Relaxed structures from a DFT study of an adlayer of WCp on W(110)

They can include metastable forms and reference structures, such as a clean host or a free molecule. Learned potentials proposed many of the starting structures, and made any amorphous part.

A slab (C5H5W101), relaxed in rev-vdW-DF2 with the first 50 atoms held:
111
Lattice="13.7347 0 0 -4.5782 12.9492 0 0 0 27.5" pbc="T T F"
W 0 0 6
W 2.747 0 6
W 5.494 0 6
W 8.241 0 6
W 10.988 0 6
W -0.916 2.59 6
W 1.831 2.59 6
W 4.578 2.59 6
W 7.325 2.59 6
W 10.072 2.59 6
W -1.831 5.18 6
W 0.916 5.18 6
W 3.663 5.18 6
W 6.41 5.18 6
W 9.156 5.18 6
W -2.747 7.769 6
W 0 7.769 6
W 2.747 7.769 6
W 5.494 7.769 6
W 8.241 7.769 6
W -3.663 10.359 6
W -0.916 10.359 6
W 1.831 10.359 6
W 4.578 10.359 6
W 7.325 10.359 6
W 0.916 1.295 8.243
W 3.663 1.295 8.243
W 6.41 1.295 8.243
W 9.157 1.295 8.243
W 11.903 1.295 8.243
W 0 3.885 8.243
W 2.747 3.885 8.243
W 5.494 3.885 8.243
W 8.241 3.885 8.243
W 10.988 3.885 8.243
W -0.916 6.475 8.243
W 1.831 6.475 8.243
W 4.578 6.475 8.243
W 7.325 6.475 8.243
W 10.072 6.475 8.243
W -1.831 9.064 8.243
W 0.916 9.064 8.243
W 3.663 9.064 8.243
W 6.409 9.064 8.243
W 9.157 9.064 8.243
W -2.747 11.654 8.243
W 0 11.654 8.243
W 2.747 11.654 8.243
W 5.494 11.654 8.243
W 8.241 11.654 8.243
W -0.001 0.001 10.488
W 2.743 0.008 10.489
W 5.498 0.006 10.491
W -0.915 2.589 10.488
W 1.827 2.595 10.489
W 4.576 2.591 10.489
W 7.321 2.584 10.491
W 10.076 2.582 10.489
W 0.905 5.188 10.495
W 3.657 5.183 10.489
W 6.401 5.181 10.489
W 9.141 5.157 10.46
W 11.901 5.174 10.488
W -2.748 7.769 10.475
W 0.004 7.774 10.49
W 2.748 7.769 10.488
W 5.492 7.77 10.488
W 8.236 7.765 10.488
W -3.66 10.365 10.489
W -0.9 10.381 10.461
W 1.84 10.358 10.489
W 4.584 10.357 10.489
W 7.336 10.352 10.495
W 3.665 12.948 10.489
W 6.414 12.945 10.489
W 8.239 3.882 12.63
W 10.03 6.415 12.647
W -1.782 9.134 12.644
W 0.003 11.658 12.631
W 0.914 1.311 12.656
W 3.665 1.304 12.656
W 6.409 1.295 12.665
W 9.154 1.286 12.656
W 11.906 1.28 12.657
W -0.004 3.898 12.661
W 2.741 3.888 12.652
W 5.487 3.879 12.657
W 11.006 3.855 12.652
W 1.819 6.473 12.661
W 4.563 6.471 12.656
W 7.291 6.482 12.652
W 0.953 9.056 12.657
W 3.678 9.068 12.657
W 6.423 9.065 12.661
W 5.499 11.65 12.652
W 8.243 11.643 12.661
W -2.768 11.686 12.657
W 2.755 11.66 12.656
W -0.953 6.503 12.76
W 9.196 9.039 12.764
W 10.979 7.788 14.546
H 8.984 6.371 16.432
C 9.878 6.982 16.521
H 11.519 5.455 16.555
C 11.216 6.498 16.597
C 9.919 8.409 16.566
H 9.061 9.075 16.551
C -1.648 7.615 16.689
H -0.564 7.574 16.734
C -2.443 8.799 16.67
H -2.07 9.818 16.72

A slab (C5H5W101), relaxed in rev-vdW-DF2 with the first 50 atoms held:
111
Lattice="13.7347 0 0 -4.5782 12.9492 0 0 0 27.5" pbc="T T F"
W 0 0 6
W 2.747 0 6
W 5.494 0 6
W 8.241 0 6
W 10.988 0 6
W -0.916 2.59 6
W 1.831 2.59 6
W 4.578 2.59 6
W 7.325 2.59 6
W 10.072 2.59 6
W -1.831 5.18 6
W 0.916 5.18 6
W 3.663 5.18 6
W 6.41 5.18 6
W 9.156 5.18 6
W -2.747 7.769 6
W 0 7.769 6
W 2.747 7.769 6
W 5.494 7.769 6
W 8.241 7.769 6
W -3.663 10.359 6
W -0.916 10.359 6
W 1.831 10.359 6
W 4.578 10.359 6
W 7.325 10.359 6
W 0.916 1.295 8.243
W 3.663 1.295 8.243
W 6.41 1.295 8.243
W 9.157 1.295 8.243
W 11.903 1.295 8.243
W 0 3.885 8.243
W 2.747 3.885 8.243
W 5.494 3.885 8.243
W 8.241 3.885 8.243
W 10.988 3.885 8.243
W -0.916 6.475 8.243
W 1.831 6.475 8.243
W 4.578 6.475 8.243
W 7.325 6.475 8.243
W 10.072 6.475 8.243
W -1.831 9.064 8.243
W 0.916 9.064 8.243
W 3.663 9.064 8.243
W 6.409 9.064 8.243
W 9.157 9.064 8.243
W -2.747 11.654 8.243
W 0 11.654 8.243
W 2.747 11.654 8.243
W 5.494 11.654 8.243
W 8.241 11.654 8.243
W 2.741 0.003 10.489
W 5.485 0.001 10.489
W 13.724 0.008 10.495
W -0.912 2.594 10.49
W 1.833 2.59 10.488
W 4.577 2.59 10.488
W 7.321 2.586 10.488
W 10.071 2.589 10.475
W -1.816 5.202 10.461
W 0.924 5.178 10.489
W 3.669 5.177 10.489
W 6.421 5.172 10.495
W 9.159 5.185 10.49
W 0.005 7.776 10.491
W 2.749 7.768 10.489
W 5.499 7.765 10.489
W 8.24 7.771 10.488
W 10.984 7.777 10.489
W -0.918 10.361 10.489
W 1.827 10.354 10.491
W 4.582 10.351 10.489
W 7.326 10.358 10.488
W 10.068 10.364 10.489
W 3.647 12.927 10.459
W 6.407 12.944 10.488
W 9.115 1.237 12.646
W 11.038 3.956 12.644
W -0.913 6.478 12.63
W 2.745 11.651 12.63
W 0.904 1.293 12.661
W 3.648 1.292 12.657
W 6.376 1.302 12.651
W 0.037 3.876 12.658
W 2.762 3.889 12.657
W 5.508 3.885 12.661
W 1.839 6.48 12.656
W 4.584 6.47 12.652
W 7.327 6.464 12.661
W 10.051 6.507 12.658
W 6.412 9.05 12.657
W -1.829 9.074 12.656
W 0.916 9.064 12.665
W 3.659 9.056 12.657
W 9.155 9.08 12.656
W -0.007 11.649 12.657
W 5.512 11.625 12.651
W -2.753 11.658 12.652
W 8.236 11.668 12.661
W 11.867 1.325 12.762
W 8.28 3.861 12.762
W 10.077 2.604 14.546
H 9.938 0.107 16.425
H 7.749 1.68 16.425
C 9.932 1.19 16.524
C 8.777 2.02 16.523
C 11.08 2.024 16.628
C 9.201 3.374 16.626
H 12.113 1.689 16.656
C 10.631 3.382 16.694
H 8.554 4.246 16.654
H 11.263 4.261 16.788

A slab (C5H5W101), relaxed in rev-vdW-DF2 with the first 50 atoms held:
111
Lattice="13.7347 0 0 -4.5782 12.9492 0 0 0 27.5" pbc="T T F"
W 0 0 6
W 2.747 0 6
W 5.494 0 6
W 8.241 0 6
W 10.988 0 6
W -0.916 2.59 6
W 1.831 2.59 6
W 4.578 2.59 6
W 7.325 2.59 6
W 10.072 2.59 6
W -1.831 5.18 6
W 0.916 5.18 6
W 3.663 5.18 6
W 6.41 5.18 6
W 9.156 5.18 6
W -2.747 7.769 6
W 0 7.769 6
W 2.747 7.769 6
W 5.494 7.769 6
W 8.241 7.769 6
W -3.663 10.359 6
W -0.916 10.359 6
W 1.831 10.359 6
W 4.578 10.359 6
W 7.325 10.359 6
W 0.916 1.295 8.243
W 3.663 1.295 8.243
W 6.41 1.295 8.243
W 9.157 1.295 8.243
W 11.903 1.295 8.243
W 0 3.885 8.243
W 2.747 3.885 8.243
W 5.494 3.885 8.243
W 8.241 3.885 8.243
W 10.988 3.885 8.243
W -0.916 6.475 8.243
W 1.831 6.475 8.243
W 4.578 6.475 8.243
W 7.325 6.475 8.243
W 10.072 6.475 8.243
W -1.831 9.064 8.243
W 0.916 9.064 8.243
W 3.663 9.064 8.243
W 6.409 9.064 8.243
W 9.157 9.064 8.243
W -2.747 11.654 8.243
W 0 11.654 8.243
W 2.747 11.654 8.243
W 5.494 11.654 8.243
W 8.241 11.654 8.243
W 0.001 -0.001 10.488
W 2.743 0.005 10.489
W 5.492 0.002 10.489
W 1.82 2.598 10.495
W 4.573 2.592 10.488
W 7.317 2.591 10.489
W 10.057 2.568 10.46
W 12.817 2.585 10.49
W -1.83 5.181 10.475
W 0.92 5.184 10.488
W 3.664 5.179 10.488
W 6.409 5.18 10.488
W 9.153 5.176 10.49
W -2.744 7.775 10.488
W 0.015 7.792 10.461
W 2.756 7.769 10.489
W 5.5 7.767 10.489
W 8.252 7.762 10.495
W -3.663 10.361 10.488
W -0.919 10.367 10.489
W 1.835 10.365 10.491
W 4.581 10.358 10.489
W 7.33 10.355 10.489
W 3.658 12.943 10.491
W 6.414 12.942 10.489
W 9.155 1.292 12.63
W 10.939 3.816 12.644
W -0.874 6.534 12.648
W 0.918 9.067 12.63
W 0.914 1.306 12.661
W 3.658 1.3 12.652
W 6.402 1.29 12.656
W 11.924 1.263 12.656
W 2.734 3.885 12.66
W 5.479 3.881 12.656
W 8.205 3.894 12.658
W 1.866 6.467 12.651
W 4.594 6.478 12.657
W 7.338 6.477 12.661
W -1.85 9.093 12.653
W 3.67 9.07 12.657
W 6.416 9.061 12.652
W 9.161 9.05 12.661
W 5.492 11.645 12.656
W 8.242 11.638 12.656
W -2.749 11.669 12.656
W 0.003 11.663 12.656
W 2.747 11.654 12.664
W -0.037 3.909 12.764
W 10.11 6.445 12.76
W -1.817 5.152 14.547
H 0.459 6.139 16.439
H -0.128 3.502 16.511
C -0.535 5.709 16.532
C -0.845 4.318 16.551
C -1.754 6.437 16.617
H -1.853 7.519 16.592
H 10.911 3.257 16.697
C 11.468 4.189 16.651
C 10.909 5.505 16.69
H 9.853 5.751 16.757

A slab (C5H5W101), relaxed in rev-vdW-DF2 with the first 50 atoms held:
111
Lattice="13.7347 0 0 -4.5782 12.9492 0 0 0 27.5" pbc="T T F"
W 0 0 6
W 2.747 0 6
W 5.494 0 6
W 8.241 0 6
W 10.988 0 6
W -0.916 2.59 6
W 1.831 2.59 6
W 4.578 2.59 6
W 7.325 2.59 6
W 10.072 2.59 6
W -1.831 5.18 6
W 0.916 5.18 6
W 3.663 5.18 6
W 6.41 5.18 6
W 9.156 5.18 6
W -2.747 7.769 6
W 0 7.769 6
W 2.747 7.769 6
W 5.494 7.769 6
W 8.241 7.769 6
W -3.663 10.359 6
W -0.916 10.359 6
W 1.831 10.359 6
W 4.578 10.359 6
W 7.325 10.359 6
W 0.916 1.295 8.243
W 3.663 1.295 8.243
W 6.41 1.295 8.243
W 9.157 1.295 8.243
W 11.903 1.295 8.243
W 0 3.885 8.243
W 2.747 3.885 8.243
W 5.494 3.885 8.243
W 8.241 3.885 8.243
W 10.988 3.885 8.243
W -0.916 6.475 8.243
W 1.831 6.475 8.243
W 4.578 6.475 8.243
W 7.325 6.475 8.243
W 10.072 6.475 8.243
W -1.831 9.064 8.243
W 0.916 9.064 8.243
W 3.663 9.064 8.243
W 6.409 9.064 8.243
W 9.157 9.064 8.243
W -2.747 11.654 8.243
W 0 11.654 8.243
W 2.747 11.654 8.243
W 5.494 11.654 8.243
W 8.241 11.654 8.243
W 5.496 0.005 10.488
W 8.256 0.021 10.46
W 10.996 -0.001 10.489
W -0.914 2.588 10.489
W 1.836 2.585 10.489
W 4.577 2.591 10.488
W 7.321 2.597 10.489
W 10.076 2.595 10.491
W 0.92 5.172 10.489
W 3.663 5.178 10.488
W 6.405 5.184 10.489
W 9.154 5.181 10.489
W 11.899 5.173 10.491
W -0.015 7.748 10.461
W 2.744 7.764 10.489
W 5.483 7.777 10.495
W 8.235 7.772 10.489
W 10.979 7.771 10.489
W -0.92 10.355 10.489
W 1.831 10.36 10.475
W 4.582 10.363 10.489
W 7.326 10.359 10.488
W 10.071 10.36 10.488
W -4.572 12.946 10.489
W -1.82 12.941 10.495
W 9.159 1.298 12.631
W -0.918 6.47 12.63
W 0.869 8.997 12.645
W 2.792 11.716 12.646
W 0.921 1.291 12.652
W 3.666 1.282 12.661
W 6.39 1.325 12.653
W 11.911 1.3 12.656
W -0.003 3.875 12.656
W 2.748 3.869 12.657
W 5.492 3.9 12.656
W 8.244 3.893 12.657
W 10.988 3.884 12.665
W 1.851 6.442 12.656
W 4.575 6.487 12.661
W 7.319 6.478 12.652
W 10.064 6.468 12.656
W -1.868 9.072 12.655
W 6.395 9.063 12.661
W 9.141 9.06 12.656
W 5.529 11.646 12.654
W -2.736 11.655 12.661
W 8.255 11.657 12.657
W 3.624 9.09 12.759
W 0.037 11.627 12.764
W 1.808 10.369 14.544
H -0.097 11.723 16.519
H 2.455 12.634 16.524
H -0.004 9.014 16.613
C 0.851 9.685 16.615
C 3.018 10.467 16.649
C 0.801 11.113 16.55
C 2.148 11.593 16.571
H 2.592 8.271 16.706
C 2.221 9.293 16.677
H 4.105 10.499 16.65

A slab (C5H5W101), relaxed in rev-vdW-DF2 with the first 50 atoms held:
111
Lattice="13.7347 0 0 -4.5782 12.9492 0 0 0 27.5" pbc="T T F"
W 0 0 6
W 2.747 0 6
W 5.494 0 6
W 8.241 0 6
W 10.988 0 6
W -0.916 2.59 6
W 1.831 2.59 6
W 4.578 2.59 6
W 7.325 2.59 6
W 10.072 2.59 6
W -1.831 5.18 6
W 0.916 5.18 6
W 3.663 5.18 6
W 6.41 5.18 6
W 9.156 5.18 6
W -2.747 7.769 6
W 0 7.769 6
W 2.747 7.769 6
W 5.494 7.769 6
W 8.241 7.769 6
W -3.663 10.359 6
W -0.916 10.359 6
W 1.831 10.359 6
W 4.578 10.359 6
W 7.325 10.359 6
W 0.916 1.295 8.243
W 3.663 1.295 8.243
W 6.41 1.295 8.243
W 9.157 1.295 8.243
W 11.903 1.295 8.243
W 0 3.885 8.243
W 2.747 3.885 8.243
W 5.494 3.885 8.243
W 8.241 3.885 8.243
W 10.988 3.885 8.243
W -0.916 6.475 8.243
W 1.831 6.475 8.243
W 4.578 6.475 8.243
W 7.325 6.475 8.243
W 10.072 6.475 8.243
W -1.831 9.064 8.243
W 0.916 9.064 8.243
W 3.663 9.064 8.243
W 6.409 9.064 8.243
W 9.157 9.064 8.243
W -2.747 11.654 8.243
W 0 11.654 8.243
W 2.747 11.654 8.243
W 5.494 11.654 8.243
W 8.241 11.654 8.243
W 2.741 0.003 10.489
W 5.485 0.001 10.489
W 13.724 0.007 10.495
W -0.911 2.594 10.488
W 1.833 2.589 10.488
W 4.577 2.59 10.488
W 7.321 2.585 10.489
W 10.072 2.591 10.475
W -1.816 5.201 10.46
W 0.924 5.179 10.489
W 3.669 5.177 10.489
W 6.42 5.172 10.495
W 9.159 5.185 10.488
W -2.751 7.777 10.489
W 0.004 7.775 10.491
W 2.749 7.768 10.489
W 5.498 7.765 10.489
W 8.24 7.77 10.488
W -0.918 10.361 10.489
W 1.827 10.353 10.491
W 4.582 10.352 10.489
W 7.326 10.358 10.488
W 10.067 10.364 10.489
W 3.647 12.927 10.461
W 6.407 12.944 10.489
W 9.108 1.226 12.645
W 11.031 3.945 12.646
W -0.913 6.478 12.63
W 2.744 11.65 12.631
W 0.901 1.294 12.661
W 3.647 1.291 12.656
W 6.373 1.304 12.657
W 0.035 3.877 12.653
W 2.762 3.887 12.657
W 5.505 3.886 12.661
W 1.839 6.48 12.657
W 4.584 6.471 12.652
W 7.329 6.461 12.661
W 10.053 6.504 12.652
W 6.411 9.049 12.657
W -1.828 9.073 12.657
W 0.916 9.064 12.665
W 3.66 9.055 12.656
W 9.154 9.079 12.657
W -0.008 11.648 12.656
W 5.514 11.622 12.657
W -2.753 11.658 12.652
W 8.238 11.666 12.661
W 11.864 1.32 12.76
W 8.277 3.856 12.763
W 10.055 2.591 14.545
C 10.376 3.897 16.544
H 10.584 4.961 16.47
C 11.348 2.858 16.597
H 12.426 2.991 16.552
C 9.081 3.297 16.582
H 8.13 3.823 16.579
H 11.131 0.633 16.695
H 8.472 1.134 16.702
C 10.665 1.614 16.665
C 9.262 1.879 16.658

A slab (C10H10W102), relaxed in rev-vdW-DF2 with the first 50 atoms held:
122
Lattice="13.7347 0 0 -4.5782 12.9492 0 0 0 27.5" pbc="T T F"
W 0 0 6
W 2.747 0 6
W 5.494 0 6
W 8.241 0 6
W 10.988 0 6
W -0.916 2.59 6
W 1.831 2.59 6
W 4.578 2.59 6
W 7.325 2.59 6
W 10.072 2.59 6
W -1.831 5.18 6
W 0.916 5.18 6
W 3.663 5.18 6
W 6.41 5.18 6
W 9.156 5.18 6
W -2.747 7.769 6
W 0 7.769 6
W 2.747 7.769 6
W 5.494 7.769 6
W 8.241 7.769 6
W -3.663 10.359 6
W -0.916 10.359 6
W 1.831 10.359 6
W 4.578 10.359 6
W 7.325 10.359 6
W 0.916 1.295 8.243
W 3.663 1.295 8.243
W 6.41 1.295 8.243
W 9.157 1.295 8.243
W 11.903 1.295 8.243
W 0 3.885 8.243
W 2.747 3.885 8.243
W 5.494 3.885 8.243
W 8.241 3.885 8.243
W 10.988 3.885 8.243
W -0.916 6.475 8.243
W 1.831 6.475 8.243
W 4.578 6.475 8.243
W 7.325 6.475 8.243
W 10.072 6.475 8.243
W -1.831 9.064 8.243
W 0.916 9.064 8.243
W 3.663 9.064 8.243
W 6.409 9.064 8.243
W 9.157 9.064 8.243
W -2.747 11.654 8.243
W 0 11.654 8.243
W 2.747 11.654 8.243
W 5.494 11.654 8.243
W 8.241 11.654 8.243
W 2.744 0.003 10.487
W 5.489 0.013 10.488
W 8.244 0.009 10.491
W -0.913 2.584 10.49
W 1.831 2.594 10.485
W 4.578 2.593 10.485
W 7.322 2.586 10.491
W 10.071 2.58 10.494
W 0.903 5.18 10.488
W 3.646 5.191 10.495
W 6.407 5.184 10.482
W 9.144 5.168 10.468
W 11.88 5.161 10.467
W -2.746 7.768 10.484
W 0.011 7.761 10.484
W 2.742 7.772 10.512
W 5.477 7.778 10.501
W 8.241 7.761 10.49
W -0.894 10.373 10.469
W 1.865 10.378 10.46
W 4.585 10.366 10.479
W 7.331 10.35 10.488
W 10.07 10.359 10.489
W -4.579 12.947 10.488
W 6.413 12.947 10.492
W 0.006 3.862 12.647
W 2.742 3.871 12.639
W 8.24 3.891 12.641
W 10.995 3.859 12.646
W 6.456 9.063 12.636
W -0.009 11.692 12.645
W 2.747 11.664 12.629
W 5.498 11.651 12.641
W 0.913 1.289 12.659
W 3.664 1.31 12.662
W 6.41 1.306 12.666
W 9.155 1.29 12.663
W 11.897 1.28 12.669
W 5.485 3.876 12.652
W -0.932 6.42 12.683
W 4.592 6.431 12.667
W 10.07 6.441 12.694
W 7.3 6.477 12.651
W -1.825 9.144 12.692
W 0.888 9.124 12.676
W 9.196 9.054 12.736
W 8.246 11.647 12.653
W -2.767 11.688 12.653
W 1.807 6.473 12.832
W 3.648 9.091 12.776
C 3.425 7.19 14.526
W 0.015 7.788 14.607
W -2.642 7.779 14.684
H 4.317 6.525 14.773
C 3.588 8.608 14.987
C 2.128 6.683 15.159
H 4.582 8.999 15.242
H 2.099 5.65 15.517
C 2.507 8.896 15.873
C 1.69 7.767 16.077
H 8.393 8.196 16.091
C 9.433 8.055 16.376
H 2.409 9.834 16.421
H -3.511 10.154 16.426
H 9.609 5.823 16.541
C 10.074 6.802 16.61
C 10.398 9.089 16.551
C -2.298 7.062 16.949
C -2.097 8.478 16.912
H 1.134 7.597 17.008
H -1.558 6.312 17.22
H -1.185 9.013 17.176

A slab (C10H10W102), relaxed in rev-vdW-DF2 with the first 50 atoms held:
122
Lattice="13.7347 0 0 -4.5782 12.9492 0 0 0 27.5" pbc="T T F"
W 0 0 6
W 2.747 0 6
W 5.494 0 6
W 8.241 0 6
W 10.988 0 6
W -0.916 2.59 6
W 1.831 2.59 6
W 4.578 2.59 6
W 7.325 2.59 6
W 10.072 2.59 6
W -1.831 5.18 6
W 0.916 5.18 6
W 3.663 5.18 6
W 6.41 5.18 6
W 9.156 5.18 6
W -2.747 7.769 6
W 0 7.769 6
W 2.747 7.769 6
W 5.494 7.769 6
W 8.241 7.769 6
W -3.663 10.359 6
W -0.916 10.359 6
W 1.831 10.359 6
W 4.578 10.359 6
W 7.325 10.359 6
W 0.916 1.295 8.243
W 3.663 1.295 8.243
W 6.41 1.295 8.243
W 9.157 1.295 8.243
W 11.903 1.295 8.243
W 0 3.885 8.243
W 2.747 3.885 8.243
W 5.494 3.885 8.243
W 8.241 3.885 8.243
W 10.988 3.885 8.243
W -0.916 6.475 8.243
W 1.831 6.475 8.243
W 4.578 6.475 8.243
W 7.325 6.475 8.243
W 10.072 6.475 8.243
W -1.831 9.064 8.243
W 0.916 9.064 8.243
W 3.663 9.064 8.243
W 6.409 9.064 8.243
W 9.157 9.064 8.243
W -2.747 11.654 8.243
W 0 11.654 8.243
W 2.747 11.654 8.243
W 5.494 11.654 8.243
W 8.241 11.654 8.243
W 0 0 10.484
W 2.743 0 10.486
W 5.498 0.007 10.491
W 10.992 0 10.485
W 1.821 2.597 10.487
W 4.575 2.591 10.486
W 7.315 2.585 10.492
W 10.061 2.569 10.464
W 12.811 2.594 10.498
W -1.831 5.179 10.489
W 0.908 5.184 10.498
W 3.66 5.18 10.486
W 6.408 5.181 10.489
W 9.151 5.151 10.473
W -2.749 7.771 10.491
W 0.005 7.796 10.475
W 2.748 7.768 10.489
W 5.497 7.769 10.485
W 8.25 7.765 10.499
W -3.654 10.354 10.498
W -0.903 10.381 10.463
W 1.842 10.364 10.492
W 4.582 10.358 10.485
W 7.337 10.351 10.488
W 3.658 12.942 10.492
W 0.904 1.31 12.638
W 9.156 1.287 12.64
W 11.901 1.266 12.647
W 2.743 3.892 12.642
W 8.213 3.874 12.649
W 7.291 6.463 12.648
W 0.943 9.075 12.649
W 6.411 9.055 12.639
W 8.253 11.645 12.635
W -2.742 11.685 12.645
W 0.002 11.663 12.639
W 3.656 1.31 12.653
W 6.403 1.289 12.665
W 10.946 3.847 12.69
W 5.481 3.874 12.661
W 10.026 6.407 12.71
W -0.867 6.539 12.713
W 1.866 6.483 12.651
W 4.578 6.474 12.657
W -1.785 9.104 12.687
W 3.676 9.073 12.66
W 5.502 11.639 12.652
W 2.755 11.66 12.665
W -0.026 3.911 12.751
W 9.185 9.037 12.767
W -1.782 5.221 14.698
W 10.948 7.724 14.695
H 8.497 9.673 14.908
H 0.593 3.23 15.063
C 9.249 9.107 15.501
C -0.137 3.822 15.637
H -2.85 10.62 15.807
H 11.898 2.379 15.926
H 8.18 7.171 15.902
H 0.964 5.748 15.979
C -3.277 9.65 16.046
C 12.348 3.344 16.143
C 9.031 7.82 16.096
C 0.09 5.13 16.171
C 11.792 4.373 16.948
C -2.727 8.675 16.917
C -1.026 5.47 16.981
C 10.12 7.554 16.965
H 10.828 4.327 17.45
H -1.139 6.389 17.546
H -1.785 8.77 17.453
H 10.239 6.667 17.577

A slab (C10H10W102), relaxed in rev-vdW-DF2 with the first 50 atoms held:
122
Lattice="13.7347 0 0 -4.5782 12.9492 0 0 0 27.5" pbc="T T F"
W 0 0 6
W 2.747 0 6
W 5.494 0 6
W 8.241 0 6
W 10.988 0 6
W -0.916 2.59 6
W 1.831 2.59 6
W 4.578 2.59 6
W 7.325 2.59 6
W 10.072 2.59 6
W -1.831 5.18 6
W 0.916 5.18 6
W 3.663 5.18 6
W 6.41 5.18 6
W 9.156 5.18 6
W -2.747 7.769 6
W 0 7.769 6
W 2.747 7.769 6
W 5.494 7.769 6
W 8.241 7.769 6
W -3.663 10.359 6
W -0.916 10.359 6
W 1.831 10.359 6
W 4.578 10.359 6
W 7.325 10.359 6
W 0.916 1.295 8.243
W 3.663 1.295 8.243
W 6.41 1.295 8.243
W 9.157 1.295 8.243
W 11.903 1.295 8.243
W 0 3.885 8.243
W 2.747 3.885 8.243
W 5.494 3.885 8.243
W 8.241 3.885 8.243
W 10.988 3.885 8.243
W -0.916 6.475 8.243
W 1.831 6.475 8.243
W 4.578 6.475 8.243
W 7.325 6.475 8.243
W 10.072 6.475 8.243
W -1.831 9.064 8.243
W 0.916 9.064 8.243
W 3.663 9.064 8.243
W 6.409 9.064 8.243
W 9.157 9.064 8.243
W -2.747 11.654 8.243
W 0 11.654 8.243
W 2.747 11.654 8.243
W 5.494 11.654 8.243
W 8.241 11.654 8.243
W 5.48 0.013 10.501
W 8.236 0.001 10.482
W 10.99 0.004 10.491
W 1.825 2.552 10.46
W 4.574 2.593 10.512
W 7.309 2.602 10.495
W 10.069 2.589 10.485
W 12.805 2.59 10.488
W 0.91 5.156 10.469
W 3.674 5.172 10.484
W 6.405 5.191 10.487
W 9.153 5.178 10.485
W 11.9 5.182 10.487
W -2.745 7.77 10.488
W 0 7.771 10.489
W 2.749 7.77 10.484
W 5.504 7.798 10.467
W 8.247 7.769 10.49
W -3.66 10.357 10.492
W -0.905 10.356 10.489
W 1.839 10.362 10.489
W 4.586 10.375 10.467
W 7.334 10.364 10.494
W -1.835 12.94 10.479
W 9.149 12.944 10.491
W 0.907 1.291 12.629
W -0.038 3.881 12.645
W 8.252 3.894 12.639
W 7.349 6.477 12.647
W 6.437 9.066 12.645
W 0.017 11.611 12.637
W -2.743 11.652 12.641
W 2.736 11.676 12.649
W 5.488 11.653 12.641
W 6.455 1.297 12.667
W 9.162 1.306 12.652
W 11.893 1.29 12.666
W 2.681 3.891 12.678
W 10.974 3.878 12.662
W 1.759 6.441 12.693
W -0.954 6.483 12.655
W 4.625 6.508 12.682
W 10.076 6.478 12.659
W 0.938 9.028 12.738
W -1.823 9.063 12.653
W 3.693 9.075 12.693
W 9.168 9.075 12.669
W 8.245 11.657 12.663
W 3.633 1.3 12.776
W 5.487 3.908 12.832
C 5.349 2.144 14.526
W 3.65 5.162 14.607
W 2.771 7.669 14.685
H 6.272 1.524 14.774
C 4.065 1.52 14.986
H 4.028 0.453 15.244
C 5.396 3.536 15.159
H 6.36 3.906 15.518
C 3.433 2.444 15.871
C 4.228 3.59 16.076
H 1.613 10.138 16.104
H 2.515 2.226 16.417
C 2.082 9.199 16.385
H 4.264 9.725 16.435
H 0.337 7.798 16.545
C 1.408 7.965 16.616
C 3.482 8.981 16.553
C 2.39 6.98 16.947
C 3.674 7.61 16.909
H 4.202 4.17 17.008
H 4.63 7.144 17.141
H 2.178 5.954 17.241

A slab (C10H10W102), relaxed in rev-vdW-DF2 with the first 50 atoms held:
122
Lattice="13.7347 0 0 -4.5782 12.9492 0 0 0 27.5" pbc="T T F"
W 0 0 6
W 2.747 0 6
W 5.494 0 6
W 8.241 0 6
W 10.988 0 6
W -0.916 2.59 6
W 1.831 2.59 6
W 4.578 2.59 6
W 7.325 2.59 6
W 10.072 2.59 6
W -1.831 5.18 6
W 0.916 5.18 6
W 3.663 5.18 6
W 6.41 5.18 6
W 9.156 5.18 6
W -2.747 7.769 6
W 0 7.769 6
W 2.747 7.769 6
W 5.494 7.769 6
W 8.241 7.769 6
W -3.663 10.359 6
W -0.916 10.359 6
W 1.831 10.359 6
W 4.578 10.359 6
W 7.325 10.359 6
W 0.916 1.295 8.243
W 3.663 1.295 8.243
W 6.41 1.295 8.243
W 9.157 1.295 8.243
W 11.903 1.295 8.243
W 0 3.885 8.243
W 2.747 3.885 8.243
W 5.494 3.885 8.243
W 8.241 3.885 8.243
W 10.988 3.885 8.243
W -0.916 6.475 8.243
W 1.831 6.475 8.243
W 4.578 6.475 8.243
W 7.325 6.475 8.243
W 10.072 6.475 8.243
W -1.831 9.064 8.243
W 0.916 9.064 8.243
W 3.663 9.064 8.243
W 6.409 9.064 8.243
W 9.157 9.064 8.243
W -2.747 11.654 8.243
W 0 11.654 8.243
W 2.747 11.654 8.243
W 5.494 11.654 8.243
W 8.241 11.654 8.243
W 2.744 0.003 10.487
W 5.489 0.013 10.488
W 8.243 0.009 10.491
W -0.913 2.584 10.49
W 1.832 2.594 10.485
W 4.578 2.594 10.485
W 7.322 2.586 10.491
W 10.071 2.579 10.494
W 0.903 5.18 10.488
W 3.645 5.191 10.495
W 6.406 5.184 10.482
W 9.143 5.167 10.466
W 11.88 5.16 10.466
W -2.747 7.767 10.484
W 0.011 7.762 10.485
W 2.742 7.773 10.512
W 5.477 7.778 10.501
W 8.24 7.761 10.488
W -0.895 10.372 10.47
W 1.865 10.378 10.46
W 4.586 10.366 10.478
W 7.332 10.35 10.489
W 10.071 10.359 10.49
W -4.578 12.947 10.488
W 6.413 12.947 10.492
W 0.006 3.862 12.647
W 2.742 3.872 12.64
W 8.24 3.891 12.64
W 10.995 3.858 12.642
W 7.302 6.478 12.647
W 6.457 9.063 12.637
W -0.01 11.691 12.644
W 2.747 11.665 12.628
W 5.497 11.652 12.641
W 0.914 1.29 12.659
W 3.664 1.311 12.661
W 6.41 1.307 12.667
W 9.155 1.29 12.663
W 11.898 1.281 12.669
W 5.486 3.877 12.653
W -0.931 6.419 12.681
W 4.59 6.432 12.668
W 10.074 6.444 12.69
W -1.823 9.143 12.696
W 0.888 9.125 12.677
W 9.2 9.06 12.74
W 8.244 11.649 12.653
W -2.768 11.687 12.656
W 1.808 6.474 12.834
W 3.649 9.092 12.776
C 3.423 7.194 14.529
W 0.01 7.788 14.606
W -2.651 7.774 14.685
H 4.315 6.53 14.778
C 3.588 8.615 14.983
C 2.125 6.691 15.163
H 4.581 9.002 15.245
H 2.098 5.661 15.529
C 2.503 8.909 15.863
H 8.341 7.351 16.048
C 1.686 7.782 16.073
H 10.144 5.37 16.39
C 9.377 7.476 16.353
H 2.402 9.852 16.403
C 10.329 6.432 16.523
H 9.573 9.705 16.533
C 10.028 8.72 16.599
C -2.161 7.027 16.903
H 1.127 7.624 17.005
C -2.351 8.445 16.956
H -1.26 6.482 17.178
H -1.609 9.187 17.244
